Relaxed structures: Fm-3m Ar(110) on Imma Zn2SnO4(100) [spinel (110)]

3 cells of Ar(110) on 1 of Zn2SnO4(100), with [1-1-2] along [010]; the film is strained by −1.6% and −3.4% in the plane and +3.4% along its normal. The learned potential PET-MAD placed the film on the substrate, for up to three pairs of terminations. DFT then relaxed up to 6 Å on each side of the interface, with the rest of the substrate held and the rest of the film rigid, and the same atoms of each slab alone.

The interface (Ar30O64Sn16Zn32), relaxed in r2SCAN+rVV10:
142
Lattice="6.236 0 0 0 8.6596 0 0 0 57.6" pbc="T T F"
O 4.678 8.449 6.921
O 1.559 8.485 6.964
Zn 4.679 6.546 7.126
Sn 0.044 0.073 8.199
Sn 3.076 0.074 8.197
O 3.232 6.504 8.344
O 6.124 6.5 8.344
O 0.079 2.069 8.431
O 3.04 2.07 8.431
Zn 1.561 5.753 8.713
Zn 4.679 2.835 8.791
O 1.56 8.603 9.719
O 4.678 8.624 9.675
Zn 1.561 2.143 9.785
Zn 4.676 6.604 9.948
O 1.56 4.321 10.003
O 4.676 4.372 10.003
Zn 4.676 1.171 11.314
Zn 1.559 7.493 11.349
O 0.1 2.283 11.377
O 3.015 2.283 11.378
Sn 3.12 4.318 11.396
Sn 6.234 4.318 11.394
O 3.209 6.367 11.379
O 6.143 6.367 11.378
O 1.559 4.324 12.777
O 4.677 4.335 12.777
Zn 1.559 2.165 12.874
Zn 4.677 6.495 12.874
O 1.559 0.006 12.971
O 4.677 8.654 12.971
Sn 0 0 14.37
Sn 3.118 0 14.37
O 0.106 2.038 14.37
O 3.013 2.038 14.37
Zn 4.677 3.108 14.37
Zn 1.559 5.552 14.37
O 3.224 6.622 14.37
O 6.13 6.622 14.37
O 1.559 0.006 15.77
O 4.677 8.654 15.77
Zn 1.559 2.165 15.867
Zn 4.677 6.495 15.867
O 1.559 4.324 15.963
O 4.677 4.335 15.963
Zn 4.677 1.222 17.363
O 0.106 2.292 17.363
O 3.013 2.292 17.363
Sn 0 4.33 17.363
Sn 3.118 4.33 17.363
O 3.224 6.368 17.363
O 6.13 6.368 17.363
Zn 1.559 7.438 17.363
O 1.559 4.324 18.762
O 4.677 4.335 18.762
Zn 1.559 2.165 18.859
Zn 4.677 6.495 18.859
O 1.559 0.006 18.956
O 4.677 8.654 18.956
Sn 0 0 20.355
Sn 3.118 0 20.355
O 0.106 2.038 20.355
O 3.013 2.038 20.355
Zn 4.677 3.108 20.355
Zn 1.559 5.552 20.355
O 3.224 6.622 20.355
O 6.13 6.622 20.355
O 1.559 0.006 21.754
O 4.677 8.654 21.754
Zn 1.559 2.165 21.851
O 1.559 4.324 21.948
O 4.677 4.335 21.948
Zn 4.677 6.495 21.851
Zn 4.677 1.222 23.347
O 0.106 2.292 23.347
O 3.013 2.292 23.347
Sn 0 4.33 23.347
Sn 3.118 4.33 23.347
O 3.224 6.368 23.347
O 6.13 6.368 23.347
Zn 1.559 7.438 23.347
O 1.559 4.324 24.746
O 4.677 4.335 24.746
Zn 1.559 2.165 24.843
Zn 4.677 6.495 24.843
O 1.559 0.006 24.94
O 4.677 8.654 24.94
O 0.093 2.039 26.34
O 3.024 2.039 26.346
O 3.215 6.621 26.346
O 6.138 6.62 26.346
Sn 0 8.654 26.323
Sn 3.118 8.654 26.322
Zn 4.677 3.163 26.366
Zn 1.56 5.492 26.396
O 1.56 0.046 27.711
O 4.676 0.001 27.716
Zn 1.557 2.269 27.789
Zn 4.676 6.481 27.935
O 1.561 4.295 28.029
O 4.675 4.259 28.003
Zn 1.563 7.151 28.877
Zn 4.671 1.438 29.016
O 3.195 6.384 29.286
O 6.164 6.385 29.281
O 0.119 2.194 29.38
O 2.988 2.188 29.403
Sn 3.159 4.389 29.515
Sn 6.199 4.39 29.507
Zn 1.545 2.203 30.658
O 1.564 4.142 30.791
O 4.681 4.171 30.761
Ar 4.688 8.425 31.403
Ar 1.585 7.313 32.233
Ar 0.062 2.424 33.067
Ar 4.107 5.292 34.009
Ar 3.122 1.578 34.17
Ar 6.115 8.133 35.137
Ar 1.163 4.856 36.158
Ar 3.019 7.885 36.908
Ar 5.138 2.281 37.007
Ar 2.027 2.199 38.766
Ar 4.106 5.086 38.766
Ar 6.184 7.973 38.766
Ar 5.145 2.199 40.659
Ar 0.988 5.086 40.659
Ar 3.066 7.973 40.659
Ar 2.027 2.199 42.552
Ar 4.106 5.086 42.552
Ar 6.184 7.973 42.552
Ar 5.145 2.199 44.445
Ar 0.988 5.086 44.445
Ar 3.066 7.973 44.445
Ar 2.012 2.197 46.504
Ar 4.091 5.084 46.504
Ar 6.17 7.97 46.504
Ar 5.132 2.21 48.474
Ar 0.975 5.097 48.474
Ar 3.053 7.983 48.474
Ar 2.015 2.216 50.482
Ar 4.094 5.103 50.482
Ar 6.172 7.989 50.482

The strained slab of Fm-3m Ar(110) alone (Ar30), relaxed in r2SCAN+rVV10:
30
Lattice="6.236 0 0 0 8.6596 0 0 0 32" pbc="T T F"
Ar 4.607 8.653 6.618
Ar 1.455 6.651 6.669
Ar 6.17 3.317 7.421
Ar 2.961 2.176 9.035
Ar 4.088 5.771 9.012
Ar 0.298 8.394 9.709
Ar 1.066 4.954 10.81
Ar 3.201 7.971 11.696
Ar 5.222 2.32 11.793
Ar 2.128 2.257 13.666
Ar 4.206 5.143 13.666
Ar 0.049 8.03 13.666
Ar 5.246 2.257 15.559
Ar 1.089 5.143 15.559
Ar 3.167 8.03 15.559
Ar 2.128 2.257 17.452
Ar 4.206 5.143 17.452
Ar 0.049 8.03 17.452
Ar 5.246 2.257 19.345
Ar 1.089 5.143 19.345
Ar 3.167 8.03 19.345
Ar 2.113 2.255 21.404
Ar 4.192 5.141 21.404
Ar 0.034 8.028 21.404
Ar 5.233 2.268 23.375
Ar 1.075 5.154 23.375
Ar 3.154 8.041 23.375
Ar 2.116 2.274 25.382
Ar 4.194 5.16 25.382
Ar 0.037 8.047 25.382

The interface (Ar30O64Sn16Zn32), relaxed in r2SCAN+rVV10:
142
Lattice="6.236 0 0 0 8.6596 0 0 0 60.48" pbc="T T F"
O 6.038 6.796 7.923
O 0.669 1.798 8.116
Sn 0.138 8.655 8.556
Zn 0.736 5.498 8.712
O 4.754 8.602 9.715
Zn 1.648 1.905 9.798
O 1.516 4.312 9.84
O 1.656 8.512 9.818
O 4.718 4.628 9.907
Zn 4.628 6.718 10.007
Zn 4.685 1.179 11.217
O 3.034 2.311 11.15
Sn 3.134 4.346 11.203
O 0.119 2.265 11.27
Sn 6.201 4.283 11.322
O 6.176 6.345 11.353
O 3.19 6.373 11.353
Zn 1.556 7.447 11.38
O 1.583 4.298 12.652
O 4.642 4.304 12.695
Zn 1.571 2.182 12.784
Zn 4.68 6.451 12.831
O 1.563 0.047 12.917
O 4.673 8.648 12.886
Sn 0 0 14.285
Sn 3.118 0 14.285
O 0.106 2.038 14.285
O 3.013 2.038 14.285
Zn 4.677 3.108 14.285
Zn 1.559 5.552 14.285
O 3.224 6.622 14.285
O 6.13 6.622 14.285
O 1.559 0.006 15.684
O 4.677 8.654 15.684
Zn 1.559 2.165 15.781
Zn 4.677 6.495 15.781
O 1.559 4.324 15.878
O 4.677 4.335 15.878
Zn 4.677 1.222 17.277
O 0.106 2.292 17.277
O 3.013 2.292 17.277
Sn 0 4.33 17.277
Sn 3.118 4.33 17.277
O 3.224 6.368 17.277
O 6.13 6.368 17.277
Zn 1.559 7.438 17.277
O 1.559 4.324 18.676
O 4.677 4.335 18.676
Zn 1.559 2.165 18.773
Zn 4.677 6.495 18.773
O 1.559 0.006 18.87
O 4.677 8.654 18.87
Sn 0 0 20.269
Sn 3.118 0 20.269
O 0.106 2.038 20.269
O 3.013 2.038 20.269
Zn 4.677 3.108 20.269
Zn 1.559 5.552 20.269
O 3.224 6.622 20.269
O 6.13 6.622 20.269
O 1.559 0.006 21.668
O 4.677 8.654 21.668
Zn 1.559 2.165 21.765
Zn 4.677 6.495 21.765
O 1.559 4.324 21.862
O 4.677 4.335 21.862
Zn 4.677 1.222 23.261
O 0.106 2.292 23.261
O 3.013 2.292 23.261
Sn 0 4.33 23.261
Sn 3.118 4.33 23.261
O 3.224 6.368 23.261
O 6.13 6.368 23.261
Zn 1.559 7.438 23.261
O 1.559 4.324 24.66
O 4.677 4.335 24.66
Zn 1.559 2.165 24.757
Zn 4.677 6.495 24.757
O 1.559 0.006 24.854
O 4.677 8.654 24.854
Sn 0 0 26.253
Sn 3.118 0 26.253
O 0.106 2.038 26.253
O 3.013 2.038 26.253
Zn 4.677 3.108 26.253
Zn 1.559 5.552 26.253
O 3.224 6.622 26.253
O 6.13 6.622 26.253
O 4.681 8.608 27.619
O 1.556 0.011 27.653
Zn 1.56 2.221 27.696
Zn 4.686 6.474 27.76
O 1.528 4.363 27.855
O 4.704 4.366 27.895
Zn 4.671 1.205 29.154
O 0.069 2.288 29.174
O 3.057 2.312 29.177
Sn 3.087 4.37 29.233
Sn 0.015 4.311 29.341
O 3.239 6.386 29.285
Zn 1.578 7.49 29.331
O 6.165 6.342 29.408
Zn 1.502 1.925 30.5
O 1.599 4.009 30.636
O 4.774 0.154 30.723
O 4.636 4.329 30.707
O 1.662 0.062 30.846
Zn 4.783 6.764 30.751
Zn 3.874 3.157 31.87
Sn 3.279 0.014 32.011
O 3.816 6.878 32.446
O 3.007 1.841 32.706
Ar 0.712 5.731 33.234
Ar 6.206 0.803 33.896
Ar 3.946 4.413 34.598
Ar 3.003 8.557 35.65
Ar 1.059 3.287 36.357
Ar 5.985 6.633 36.556
Ar 4.213 2.687 37.934
Ar 2.876 6.062 38.49
Ar 0.814 0.464 38.692
Ar 3.882 0.338 40.505
Ar 1.803 3.225 40.505
Ar 5.96 6.111 40.505
Ar 0.764 0.338 42.398
Ar 4.921 3.225 42.398
Ar 2.842 6.111 42.398
Ar 3.882 0.338 44.291
Ar 1.803 3.225 44.291
Ar 5.96 6.111 44.291
Ar 0.764 0.338 46.184
Ar 4.921 3.225 46.184
Ar 2.842 6.111 46.184
Ar 3.867 0.34 48.243
Ar 1.788 3.227 48.243
Ar 5.946 6.114 48.243
Ar 0.751 0.327 50.213
Ar 4.908 3.214 50.213
Ar 2.829 6.1 50.213
Ar 3.87 0.321 52.221
Ar 1.791 3.208 52.221
Ar 5.948 6.094 52.221
